Relaxed structures from a DFT study of the reaction AsH3(g) → AsH2* + H* (dissociative adsorption) at two neighbouring atoms of a step's edge (bare Si and bare Si) on otherwise H-covered Si(001)-2×1 with unrebonded SB steps

They can include metastable forms and reference structures, such as a clean host or a free molecule. Learned potentials proposed many of the starting structures, and made any amorphous part.

A slab (AsH101Si204), relaxed in r2SCAN+rVV10 with the first 128 atoms held:
306
Lattice="15.3748 0 0 0 30.7495 0 0 0 25" pbc="T T F"
H 1.922 0.789 6
H 5.766 0.789 6
H 9.609 0.789 6
H 13.453 0.789 6
H 1.922 3.055 6
H 5.766 3.055 6
H 9.609 3.055 6
H 13.453 3.055 6
H 1.922 4.633 6
H 5.766 4.633 6
H 9.609 4.633 6
H 13.453 4.633 6
H 1.922 6.899 6
H 5.766 6.899 6
H 9.609 6.899 6
H 13.453 6.899 6
H 1.922 8.476 6
H 5.766 8.476 6
H 9.609 8.476 6
H 13.453 8.476 6
H 1.922 10.742 6
H 5.766 10.742 6
H 9.609 10.742 6
H 13.453 10.742 6
H 1.922 12.32 6
H 5.766 12.32 6
H 9.609 12.32 6
H 13.453 12.32 6
H 1.922 14.586 6
H 5.766 14.586 6
H 9.609 14.586 6
H 13.453 14.586 6
H 1.922 16.164 6
H 5.766 16.164 6
H 9.609 16.164 6
H 13.453 16.164 6
H 1.922 18.43 6
H 5.766 18.43 6
H 9.609 18.43 6
H 13.453 18.43 6
H 1.922 20.007 6
H 5.766 20.007 6
H 9.609 20.007 6
H 13.453 20.007 6
H 1.922 22.273 6
H 5.766 22.273 6
H 9.609 22.273 6
H 13.453 22.273 6
H 1.922 23.851 6
H 5.766 23.851 6
H 9.609 23.851 6
H 13.453 23.851 6
H 1.922 26.117 6
H 5.766 26.117 6
H 9.609 26.117 6
H 13.453 26.117 6
H 1.922 27.695 6
H 5.766 27.695 6
H 9.609 27.695 6
H 13.453 27.695 6
H 1.922 29.961 6
H 5.766 29.961 6
H 9.609 29.961 6
H 13.453 29.961 6
Si 1.922 1.922 6.968
Si 5.766 1.922 6.968
Si 9.609 1.922 6.968
Si 13.453 1.922 6.968
Si 1.922 5.766 6.968
Si 5.766 5.766 6.968
Si 9.609 5.766 6.968
Si 13.453 5.766 6.968
Si 1.922 9.609 6.968
Si 5.766 9.609 6.968
Si 9.609 9.609 6.968
Si 13.453 9.609 6.968
Si 1.922 13.453 6.968
Si 5.766 13.453 6.968
Si 9.609 13.453 6.968
Si 13.453 13.453 6.968
Si 1.922 17.297 6.968
Si 5.766 17.297 6.968
Si 9.609 17.297 6.968
Si 13.453 17.297 6.968
Si 1.922 21.14 6.968
Si 5.766 21.14 6.968
Si 9.609 21.14 6.968
Si 13.453 21.14 6.968
Si 1.922 24.984 6.968
Si 5.766 24.984 6.968
Si 9.609 24.984 6.968
Si 13.453 24.984 6.968
Si 1.922 28.828 6.968
Si 5.766 28.828 6.968
Si 9.609 28.828 6.968
Si 13.453 28.828 6.968
Si 0 1.922 8.327
Si 3.844 1.922 8.327
Si 7.687 1.922 8.327
Si 11.531 1.922 8.327
Si 0 5.766 8.327
Si 3.844 5.766 8.327
Si 7.687 5.766 8.327
Si 11.531 5.766 8.327
Si 0 9.609 8.327
Si 3.844 9.609 8.327
Si 7.687 9.609 8.327
Si 11.531 9.609 8.327
Si 0 13.453 8.327
Si 3.844 13.453 8.327
Si 7.687 13.453 8.327
Si 11.531 13.453 8.327
Si 0 17.297 8.327
Si 3.844 17.297 8.327
Si 7.687 17.297 8.327
Si 11.531 17.297 8.327
Si 0 21.14 8.327
Si 3.844 21.14 8.327
Si 7.687 21.14 8.327
Si 11.531 21.14 8.327
Si 0 24.984 8.327
Si 3.844 24.984 8.327
Si 7.687 24.984 8.327
Si 11.531 24.984 8.327
Si 0 28.828 8.327
Si 3.844 28.828 8.327
Si 7.687 28.828 8.327
Si 11.531 28.828 8.327
Si 0.001 0.001 9.624
Si 3.844 0.001 9.624
Si 7.687 0.002 9.624
Si 11.531 0.001 9.624
Si 0.009 7.685 9.621
Si 3.85 7.686 9.625
Si 7.686 7.686 9.623
Si 11.531 7.685 9.623
Si 0.007 3.841 9.74
Si 3.845 3.843 9.744
Si 7.684 3.841 9.74
Si 11.531 3.842 9.742
Si 3.875 11.516 9.721
Si 7.669 11.51 9.722
Si 11.536 11.517 9.717
Si 15.365 11.513 9.716
Si 3.874 15.369 9.693
Si 7.656 15.375 9.687
Si 11.542 15.369 9.688
Si 15.356 15.368 9.692
Si 3.877 19.219 9.681
Si 7.647 19.221 9.678
Si 11.563 19.219 9.681
Si 15.342 19.219 9.681
Si 3.863 23.066 9.686
Si 7.665 23.066 9.685
Si 11.55 23.066 9.686
Si 15.354 23.066 9.686
Si 3.86 26.924 9.714
Si 7.669 26.924 9.713
Si 11.548 26.924 9.714
Si 15.358 26.923 9.714
Si 1.922 0.019 10.932
Si 5.766 0.006 10.932
Si 9.609 0.019 10.932
Si 13.453 0.002 10.932
Si 1.928 7.666 10.934
Si 5.77 7.687 10.939
Si 9.609 7.664 10.93
Si 13.46 7.665 10.921
Si 9.603 19.229 10.945
Si 1.926 15.325 10.995
Si 9.599 15.328 10.991
Si 1.922 19.217 10.953
Si 1.921 23.109 10.994
Si 9.607 23.114 10.992
Si 9.608 26.995 11.05
Si 9.605 3.832 11.142
Si 13.46 3.828 11.139
Si 1.93 11.445 11.054
Si 9.608 11.467 11.072
Si 13.448 11.498 11.13
Si 5.77 15.359 11.124
Si 13.443 15.385 11.104
Si 5.762 19.218 11.123
Si 13.454 19.221 11.12
Si 5.764 23.053 11.099
Si 13.452 23.051 11.099
Si 5.764 26.919 11.139
Si 13.453 26.918 11.139
Si 1.922 26.993 11.052
Si 1.925 3.841 11.152
Si 5.766 3.843 11.15
Si 5.774 11.545 11.165
Si 1.944 13.383 12.34
Si 1.925 17.285 12.268
Si 9.588 17.299 12.252
Si 1.921 21.149 12.268
Si 9.604 21.157 12.266
Si 1.921 25.054 12.334
Si 9.607 25.058 12.332
Si 1.923 1.829 12.416
Si 5.766 1.825 12.411
Si 9.609 1.828 12.415
Si 13.455 1.819 12.41
Si 9.597 5.84 12.398
Si 13.471 5.84 12.393
Si 1.93 5.853 12.415
Si 5.769 5.861 12.41
Si 1.932 9.488 12.401
Si 5.775 9.514 12.411
Si 9.605 9.488 12.402
Si 13.466 9.482 12.399
Si 9.445 13.406 12.363
Si 1.922 28.948 12.399
Si 5.765 28.934 12.407
Si 9.609 28.949 12.399
Si 13.453 28.932 12.408
Si 13.482 13.453 12.496
Si 5.769 17.293 12.513
Si 13.457 17.3 12.522
Si 5.764 21.144 12.518
Si 13.451 21.144 12.522
Si 5.763 24.957 12.494
Si 13.452 24.956 12.495
Si 5.869 13.48 12.568
Si 0.001 1.208 13.629
Si 3.845 1.209 13.629
Si 7.686 1.209 13.628
Si 11.532 1.21 13.626
Si 11.536 6.413 13.592
Si 0.005 6.465 13.625
Si 3.85 6.477 13.63
Si 7.69 6.47 13.63
Si 11.541 8.807 13.575
Si 0.011 8.876 13.621
Si 3.854 8.889 13.627
Si 7.69 8.884 13.633
Si 11.401 13.674 13.617
Si 0.001 29.546 13.624
Si 3.844 29.547 13.623
Si 7.688 29.547 13.624
Si 11.531 29.548 13.623
Si 11.411 17.367 13.73
Si 0.093 13.479 13.784
Si 3.814 13.475 13.76
Si 0.114 17.299 13.762
Si 3.739 17.297 13.757
Si 7.792 17.288 13.762
Si 0.11 21.14 13.761
Si 3.733 21.139 13.76
Si 7.794 21.145 13.76
Si 11.416 21.164 13.758
Si 0.07 24.957 13.768
Si 3.772 24.958 13.769
Si 7.755 24.964 13.766
Si 11.458 24.971 13.766
Si 7.768 13.211 13.998
H 3.754 12.27 14.648
H 0.086 26.174 14.64
H 3.754 26.175 14.64
H 7.771 26.184 14.634
H 11.443 26.196 14.627
H 0.096 12.261 14.657
Si 8.342 15.321 14.935
H 3.847 1.738 15.025
H 7.685 1.739 15.025
H 11.536 1.74 15.022
H 15.371 1.738 15.025
H 3.85 5.945 15.025
H 7.695 5.929 15.022
H 11.54 5.918 15.001
H 15.369 5.936 15.022
H 11.57 9.235 15.007
H -0.001 9.408 15.018
H 3.836 9.413 15.024
H 7.713 9.404 15.033
Si 0.731 15.395 15.001
Si 3.144 15.38 14.987
Si 10.75 15.493 14.954
Si 0.721 19.22 14.98
Si 3.128 19.216 14.977
Si 8.391 19.218 14.973
Si 10.796 19.256 14.979
Si 0.716 23.05 14.996
Si 3.127 23.049 14.995
Si 8.399 23.057 14.994
Si 10.81 23.069 14.995
H 0.009 29.017 15.019
H 3.837 29.018 15.019
H 7.695 29.019 15.019
H 11.523 29.021 15.02
H 10.018 11 15.213
As 11.041 12.072 15.398
H 12.237 11.345 15.941
H 11.374 15.378 16.31
H 0.19 15.407 16.393
H 3.668 15.411 16.385
H 7.912 15.465 16.362
H 0.182 19.218 16.373
H 3.662 19.219 16.371
H 7.862 19.23 16.37
H 11.349 19.23 16.366
H 0.179 23.032 16.388
H 3.662 23.032 16.388
H 7.864 23.041 16.387
H 11.348 23.043 16.388
H 10.544 12.758 16.632

A slab (AsH101Si204), relaxed in r2SCAN+rVV10 with the first 128 atoms held:
306
Lattice="15.3748 0 0 0 30.7495 0 0 0 25" pbc="T T F"
H 1.922 0.789 6
H 5.766 0.789 6
H 9.609 0.789 6
H 13.453 0.789 6
H 1.922 3.055 6
H 5.766 3.055 6
H 9.609 3.055 6
H 13.453 3.055 6
H 1.922 4.633 6
H 5.766 4.633 6
H 9.609 4.633 6
H 13.453 4.633 6
H 1.922 6.899 6
H 5.766 6.899 6
H 9.609 6.899 6
H 13.453 6.899 6
H 1.922 8.476 6
H 5.766 8.476 6
H 9.609 8.476 6
H 13.453 8.476 6
H 1.922 10.742 6
H 5.766 10.742 6
H 9.609 10.742 6
H 13.453 10.742 6
H 1.922 12.32 6
H 5.766 12.32 6
H 9.609 12.32 6
H 13.453 12.32 6
H 1.922 14.586 6
H 5.766 14.586 6
H 9.609 14.586 6
H 13.453 14.586 6
H 1.922 16.164 6
H 5.766 16.164 6
H 9.609 16.164 6
H 13.453 16.164 6
H 1.922 18.43 6
H 5.766 18.43 6
H 9.609 18.43 6
H 13.453 18.43 6
H 1.922 20.007 6
H 5.766 20.007 6
H 9.609 20.007 6
H 13.453 20.007 6
H 1.922 22.273 6
H 5.766 22.273 6
H 9.609 22.273 6
H 13.453 22.273 6
H 1.922 23.851 6
H 5.766 23.851 6
H 9.609 23.851 6
H 13.453 23.851 6
H 1.922 26.117 6
H 5.766 26.117 6
H 9.609 26.117 6
H 13.453 26.117 6
H 1.922 27.695 6
H 5.766 27.695 6
H 9.609 27.695 6
H 13.453 27.695 6
H 1.922 29.961 6
H 5.766 29.961 6
H 9.609 29.961 6
H 13.453 29.961 6
Si 1.922 1.922 6.968
Si 5.766 1.922 6.968
Si 9.609 1.922 6.968
Si 13.453 1.922 6.968
Si 1.922 5.766 6.968
Si 5.766 5.766 6.968
Si 9.609 5.766 6.968
Si 13.453 5.766 6.968
Si 1.922 9.609 6.968
Si 5.766 9.609 6.968
Si 9.609 9.609 6.968
Si 13.453 9.609 6.968
Si 1.922 13.453 6.968
Si 5.766 13.453 6.968
Si 9.609 13.453 6.968
Si 13.453 13.453 6.968
Si 1.922 17.297 6.968
Si 5.766 17.297 6.968
Si 9.609 17.297 6.968
Si 13.453 17.297 6.968
Si 1.922 21.14 6.968
Si 5.766 21.14 6.968
Si 9.609 21.14 6.968
Si 13.453 21.14 6.968
Si 1.922 24.984 6.968
Si 5.766 24.984 6.968
Si 9.609 24.984 6.968
Si 13.453 24.984 6.968
Si 1.922 28.828 6.968
Si 5.766 28.828 6.968
Si 9.609 28.828 6.968
Si 13.453 28.828 6.968
Si 0 1.922 8.327
Si 3.844 1.922 8.327
Si 7.687 1.922 8.327
Si 11.531 1.922 8.327
Si 0 5.766 8.327
Si 3.844 5.766 8.327
Si 7.687 5.766 8.327
Si 11.531 5.766 8.327
Si 0 9.609 8.327
Si 3.844 9.609 8.327
Si 7.687 9.609 8.327
Si 11.531 9.609 8.327
Si 0 13.453 8.327
Si 3.844 13.453 8.327
Si 7.687 13.453 8.327
Si 11.531 13.453 8.327
Si 0 17.297 8.327
Si 3.844 17.297 8.327
Si 7.687 17.297 8.327
Si 11.531 17.297 8.327
Si 0 21.14 8.327
Si 3.844 21.14 8.327
Si 7.687 21.14 8.327
Si 11.531 21.14 8.327
Si 0 24.984 8.327
Si 3.844 24.984 8.327
Si 7.687 24.984 8.327
Si 11.531 24.984 8.327
Si 0 28.828 8.327
Si 3.844 28.828 8.327
Si 7.687 28.828 8.327
Si 11.531 28.828 8.327
Si 0.001 0.001 9.624
Si 3.844 0.002 9.624
Si 7.687 0.001 9.624
Si 11.531 0.001 9.624
Si 0.01 7.685 9.62
Si 3.85 7.686 9.625
Si 7.687 7.687 9.624
Si 11.531 7.685 9.623
Si 0.007 3.841 9.741
Si 3.845 3.843 9.744
Si 7.685 3.841 9.741
Si 11.531 3.842 9.742
Si 3.875 11.516 9.721
Si 7.669 11.51 9.722
Si 11.536 11.517 9.717
Si 15.366 11.513 9.716
Si 3.874 15.37 9.692
Si 7.655 15.375 9.686
Si 11.541 15.37 9.687
Si 15.354 15.368 9.693
Si 3.877 19.219 9.681
Si 7.647 19.221 9.678
Si 11.562 19.219 9.681
Si 15.342 19.219 9.681
Si 3.863 23.066 9.686
Si 7.665 23.066 9.685
Si 11.55 23.066 9.686
Si 15.354 23.065 9.686
Si 3.86 26.924 9.714
Si 7.669 26.924 9.713
Si 11.548 26.924 9.714
Si 15.358 26.923 9.714
Si 1.922 0.019 10.932
Si 5.766 0.006 10.932
Si 9.609 0.019 10.932
Si 13.453 0.002 10.932
Si 1.929 7.666 10.934
Si 5.77 7.687 10.939
Si 9.61 7.666 10.932
Si 13.461 7.664 10.919
Si 9.603 19.229 10.945
Si 1.926 15.325 10.994
Si 9.598 15.33 10.989
Si 1.922 19.217 10.953
Si 1.921 23.109 10.994
Si 9.607 23.114 10.992
Si 9.608 26.995 11.05
Si 9.606 3.833 11.143
Si 13.46 3.828 11.139
Si 1.93 11.445 11.054
Si 9.608 11.467 11.072
Si 13.449 11.498 11.129
Si 5.769 15.359 11.123
Si 13.441 15.382 11.107
Si 5.762 19.218 11.123
Si 13.453 19.22 11.12
Si 5.763 23.053 11.099
Si 13.452 23.051 11.099
Si 5.764 26.919 11.139
Si 13.453 26.917 11.139
Si 1.922 26.993 11.052
Si 1.925 3.841 11.153
Si 5.766 3.843 11.151
Si 5.774 11.545 11.164
Si 1.944 13.383 12.339
Si 1.925 17.285 12.268
Si 9.588 17.299 12.253
Si 1.921 21.149 12.267
Si 9.604 21.157 12.265
Si 1.921 25.054 12.334
Si 9.607 25.058 12.332
Si 1.923 1.829 12.416
Si 5.766 1.825 12.411
Si 9.609 1.828 12.415
Si 13.455 1.819 12.41
Si 9.599 5.841 12.4
Si 13.471 5.84 12.394
Si 1.93 5.853 12.415
Si 5.769 5.861 12.41
Si 1.932 9.488 12.401
Si 5.775 9.514 12.411
Si 9.607 9.489 12.404
Si 13.468 9.482 12.395
Si 9.442 13.408 12.358
Si 1.922 28.948 12.399
Si 5.766 28.934 12.407
Si 9.609 28.948 12.399
Si 13.453 28.932 12.408
Si 13.479 13.448 12.5
Si 5.769 17.292 12.513
Si 13.456 17.299 12.522
Si 5.763 21.144 12.518
Si 13.451 21.143 12.522
Si 5.763 24.957 12.494
Si 13.452 24.956 12.495
Si 5.867 13.481 12.566
Si 0.001 1.208 13.629
Si 3.845 1.209 13.629
Si 7.686 1.209 13.628
Si 11.532 1.21 13.627
Si 11.537 6.417 13.595
Si 0.005 6.466 13.625
Si 3.851 6.477 13.63
Si 7.69 6.47 13.63
Si 11.546 8.812 13.576
Si 0.011 8.877 13.62
Si 3.854 8.889 13.626
Si 7.69 8.884 13.633
Si 11.394 13.667 13.619
Si 0.001 29.546 13.624
Si 3.844 29.547 13.624
Si 7.688 29.547 13.623
Si 11.531 29.547 13.623
Si 11.411 17.366 13.731
Si 0.093 13.478 13.785
Si 3.813 13.476 13.759
Si 0.114 17.298 13.762
Si 3.739 17.297 13.757
Si 7.791 17.288 13.762
Si 0.109 21.139 13.761
Si 3.732 21.139 13.76
Si 7.793 21.145 13.76
Si 11.415 21.163 13.758
Si 0.07 24.957 13.768
Si 3.771 24.957 13.768
Si 7.755 24.964 13.766
Si 11.458 24.971 13.766
Si 7.766 13.21 13.994
H 3.754 12.269 14.646
H 0.086 26.174 14.64
H 3.754 26.175 14.639
H 7.771 26.185 14.633
H 11.443 26.195 14.627
H 0.101 12.26 14.657
Si 8.34 15.32 14.932
H 3.847 1.738 15.025
H 7.685 1.739 15.025
H 11.535 1.74 15.023
H 15.371 1.737 15.025
H 3.85 5.946 15.026
H 7.694 5.93 15.023
H 11.542 5.922 15.004
H 15.37 5.938 15.022
H 11.586 9.249 15.005
H 3.837 9.414 15.023
H 7.711 9.403 15.033
H 15.37 9.411 15.016
Si 0.731 15.394 15.001
Si 3.143 15.379 14.987
Si 10.748 15.491 14.954
Si 0.72 19.22 14.979
Si 3.127 19.216 14.976
Si 8.39 19.218 14.972
Si 10.795 19.255 14.979
Si 0.715 23.049 14.996
Si 3.127 23.049 14.995
Si 8.399 23.057 14.993
Si 10.81 23.069 14.995
H 0.009 29.017 15.019
H 3.836 29.018 15.019
H 7.695 29.019 15.019
H 11.523 29.02 15.02
H 10.037 10.939 15.197
As 10.974 12.081 15.411
H 12.167 11.439 16.066
H 11.368 15.374 16.312
H 0.19 15.407 16.393
H 3.667 15.41 16.385
H 7.91 15.459 16.36
H 0.182 19.218 16.372
H 3.662 19.219 16.37
H 7.861 19.23 16.368
H 11.347 19.23 16.367
H 0.179 23.032 16.388
H 3.662 23.032 16.388
H 7.864 23.04 16.387
H 11.348 23.043 16.388
H 10.354 12.776 16.582

A slab (AsH101Si204, net moment 2 μB), relaxed in r2SCAN+rVV10 with the first 128 atoms held:
306
Lattice="15.3748 0 0 0 30.7495 0 0 0 25" pbc="T T F"
H 1.922 0.789 6
H 5.766 0.789 6
H 9.609 0.789 6
H 13.453 0.789 6
H 1.922 3.055 6
H 5.766 3.055 6
H 9.609 3.055 6
H 13.453 3.055 6
H 1.922 4.633 6
H 5.766 4.633 6
H 9.609 4.633 6
H 13.453 4.633 6
H 1.922 6.899 6
H 5.766 6.899 6
H 9.609 6.899 6
H 13.453 6.899 6
H 1.922 8.476 6
H 5.766 8.476 6
H 9.609 8.476 6
H 13.453 8.476 6
H 1.922 10.742 6
H 5.766 10.742 6
H 9.609 10.742 6
H 13.453 10.742 6
H 1.922 12.32 6
H 5.766 12.32 6
H 9.609 12.32 6
H 13.453 12.32 6
H 1.922 14.586 6
H 5.766 14.586 6
H 9.609 14.586 6
H 13.453 14.586 6
H 1.922 16.164 6
H 5.766 16.164 6
H 9.609 16.164 6
H 13.453 16.164 6
H 1.922 18.43 6
H 5.766 18.43 6
H 9.609 18.43 6
H 13.453 18.43 6
H 1.922 20.007 6
H 5.766 20.007 6
H 9.609 20.007 6
H 13.453 20.007 6
H 1.922 22.273 6
H 5.766 22.273 6
H 9.609 22.273 6
H 13.453 22.273 6
H 1.922 23.851 6
H 5.766 23.851 6
H 9.609 23.851 6
H 13.453 23.851 6
H 1.922 26.117 6
H 5.766 26.117 6
H 9.609 26.117 6
H 13.453 26.117 6
H 1.922 27.695 6
H 5.766 27.695 6
H 9.609 27.695 6
H 13.453 27.695 6
H 1.922 29.961 6
H 5.766 29.961 6
H 9.609 29.961 6
H 13.453 29.961 6
Si 1.922 1.922 6.968
Si 5.766 1.922 6.968
Si 9.609 1.922 6.968
Si 13.453 1.922 6.968
Si 1.922 5.766 6.968
Si 5.766 5.766 6.968
Si 9.609 5.766 6.968
Si 13.453 5.766 6.968
Si 1.922 9.609 6.968
Si 5.766 9.609 6.968
Si 9.609 9.609 6.968
Si 13.453 9.609 6.968
Si 1.922 13.453 6.968
Si 5.766 13.453 6.968
Si 9.609 13.453 6.968
Si 13.453 13.453 6.968
Si 1.922 17.297 6.968
Si 5.766 17.297 6.968
Si 9.609 17.297 6.968
Si 13.453 17.297 6.968
Si 1.922 21.14 6.968
Si 5.766 21.14 6.968
Si 9.609 21.14 6.968
Si 13.453 21.14 6.968
Si 1.922 24.984 6.968
Si 5.766 24.984 6.968
Si 9.609 24.984 6.968
Si 13.453 24.984 6.968
Si 1.922 28.828 6.968
Si 5.766 28.828 6.968
Si 9.609 28.828 6.968
Si 13.453 28.828 6.968
Si 0 1.922 8.327
Si 3.844 1.922 8.327
Si 7.687 1.922 8.327
Si 11.531 1.922 8.327
Si 0 5.766 8.327
Si 3.844 5.766 8.327
Si 7.687 5.766 8.327
Si 11.531 5.766 8.327
Si 0 9.609 8.327
Si 3.844 9.609 8.327
Si 7.687 9.609 8.327
Si 11.531 9.609 8.327
Si 0 13.453 8.327
Si 3.844 13.453 8.327
Si 7.687 13.453 8.327
Si 11.531 13.453 8.327
Si 0 17.297 8.327
Si 3.844 17.297 8.327
Si 7.687 17.297 8.327
Si 11.531 17.297 8.327
Si 0 21.14 8.327
Si 3.844 21.14 8.327
Si 7.687 21.14 8.327
Si 11.531 21.14 8.327
Si 0 24.984 8.327
Si 3.844 24.984 8.327
Si 7.687 24.984 8.327
Si 11.531 24.984 8.327
Si 0 28.828 8.327
Si 3.844 28.828 8.327
Si 7.687 28.828 8.327
Si 11.531 28.828 8.327
Si 0 0.002 9.624
Si 3.844 0.002 9.624
Si 7.688 0.002 9.624
Si 11.531 0.002 9.624
Si 0 7.686 9.624
Si 3.845 7.686 9.625
Si 7.687 7.686 9.625
Si 11.532 7.685 9.624
Si 0 3.844 9.746
Si 3.843 3.844 9.745
Si 7.689 3.844 9.746
Si 11.531 3.844 9.745
Si 3.861 11.514 9.715
Si 7.67 11.514 9.715
Si 11.548 11.514 9.713
Si 15.358 11.514 9.714
Si 3.862 15.372 9.684
Si 7.663 15.37 9.687
Si 11.555 15.371 9.686
Si 15.355 15.373 9.684
Si 3.878 19.218 9.683
Si 7.654 19.217 9.684
Si 11.565 19.217 9.683
Si 15.341 19.218 9.683
Si 3.864 23.065 9.686
Si 7.667 23.065 9.686
Si 11.551 23.065 9.686
Si 15.355 23.065 9.686
Si 3.861 26.923 9.714
Si 7.67 26.923 9.714
Si 11.548 26.923 9.714
Si 15.358 26.923 9.714
Si 1.922 0.021 10.932
Si 5.766 0.006 10.932
Si 9.609 0.02 10.932
Si 13.453 0.006 10.932
Si 1.922 7.666 10.931
Si 5.766 7.682 10.936
Si 9.61 7.664 10.931
Si 13.453 7.68 10.932
Si 9.61 11.439 11.049
Si 1.92 15.331 10.99
Si 9.61 15.327 10.987
Si 1.922 19.218 10.954
Si 9.609 19.214 10.957
Si 1.922 23.109 10.995
Si 9.609 23.108 10.994
Si 1.922 11.445 11.052
Si 5.766 11.514 11.142
Si 13.453 11.516 11.139
Si 5.762 15.383 11.102
Si 13.455 15.385 11.1
Si 5.766 19.216 11.127
Si 13.453 19.216 11.127
Si 5.765 23.05 11.1
Si 13.453 23.05 11.1
Si 5.765 26.919 11.14
Si 13.453 26.919 11.14
Si 1.922 26.994 11.052
Si 9.609 26.993 11.052
Si 1.922 3.843 11.153
Si 5.766 3.843 11.151
Si 9.61 3.843 11.154
Si 13.453 3.844 11.152
Si 1.92 13.389 12.328
Si 9.613 13.372 12.336
Si 1.922 17.286 12.269
Si 9.609 17.278 12.272
Si 1.922 21.15 12.268
Si 9.609 21.149 12.268
Si 1.922 25.054 12.334
Si 9.609 25.054 12.333
Si 1.922 1.831 12.416
Si 5.766 1.825 12.411
Si 9.609 1.83 12.416
Si 13.453 1.825 12.411
Si 1.921 5.856 12.415
Si 5.766 5.861 12.412
Si 9.611 5.856 12.417
Si 13.452 5.862 12.412
Si 1.92 9.488 12.397
Si 5.765 9.503 12.416
Si 9.611 9.486 12.394
Si 13.453 9.502 12.407
Si 1.922 28.949 12.399
Si 5.766 28.934 12.407
Si 9.609 28.949 12.399
Si 13.453 28.934 12.407
Si 5.759 13.473 12.502
Si 13.456 13.475 12.499
Si 5.765 17.291 12.525
Si 13.452 17.29 12.526
Si 5.766 21.141 12.522
Si 13.453 21.141 12.522
Si 5.765 24.955 12.496
Si 13.453 24.955 12.496
Si -0.001 1.21 13.629
Si 3.845 1.21 13.628
Si 7.687 1.21 13.628
Si 11.532 1.21 13.629
Si -0.001 6.477 13.628
Si 3.843 6.474 13.628
Si 7.688 6.476 13.629
Si 11.532 6.481 13.63
Si 0 8.889 13.623
Si 3.839 8.885 13.624
Si 7.693 8.887 13.622
Si 11.53 8.895 13.624
Si 0.001 29.548 13.624
Si 3.843 29.548 13.624
Si 7.688 29.548 13.624
Si 11.531 29.548 13.624
Si 7.761 13.532 13.729
Si 11.459 13.526 13.74
Si 0.074 13.479 13.77
Si 3.764 13.476 13.771
Si 0.111 17.296 13.763
Si 3.732 17.294 13.763
Si 7.798 17.304 13.765
Si 11.419 17.299 13.765
Si 0.111 21.138 13.762
Si 3.733 21.138 13.762
Si 7.798 21.145 13.761
Si 11.42 21.143 13.76
Si 0.071 24.956 13.769
Si 3.773 24.956 13.769
Si 7.759 24.96 13.768
Si 11.46 24.959 13.768
H 0.098 12.26 14.639
H 3.718 12.251 14.628
H 0.087 26.173 14.64
H 3.757 26.172 14.641
H 7.775 26.179 14.636
H 11.444 26.178 14.637
H 3.847 1.739 15.025
H 7.684 1.738 15.025
H 11.534 1.738 15.025
H 15.372 1.738 15.025
H 3.844 5.946 15.025
H 15.373 5.949 15.025
H 7.686 5.95 15.026
H 11.534 5.953 15.027
H 0.009 9.419 15.019
H 3.819 9.411 15.021
H 7.718 9.408 15.021
H 11.52 9.431 15.017
Si 0.716 15.386 14.999
Si 3.127 15.384 15
Si 8.403 15.389 14.997
Si 10.808 15.386 15.006
Si 0.718 19.218 14.98
Si 3.125 19.216 14.98
Si 8.406 19.227 14.981
Si 10.812 19.224 14.981
Si 0.716 23.049 14.996
Si 3.128 23.048 14.996
Si 8.404 23.054 14.996
Si 10.815 23.053 14.996
H 0.008 29.018 15.019
H 3.836 29.018 15.019
H 7.695 29.018 15.019
H 11.523 29.018 15.019
H 7.308 12.184 15.551
H 5.533 10.969 15.932
H 0.178 15.404 16.391
H 3.664 15.404 16.393
H 7.85 15.387 16.384
H 11.348 15.411 16.397
H 0.181 19.218 16.373
H 3.662 19.218 16.373
H 7.868 19.225 16.374
H 11.35 19.224 16.373
H 0.18 23.031 16.389
H 3.664 23.03 16.389
H 7.867 23.033 16.389
H 11.352 23.033 16.388
As 6.547 11.679 16.807
H 5.702 12.941 16.829
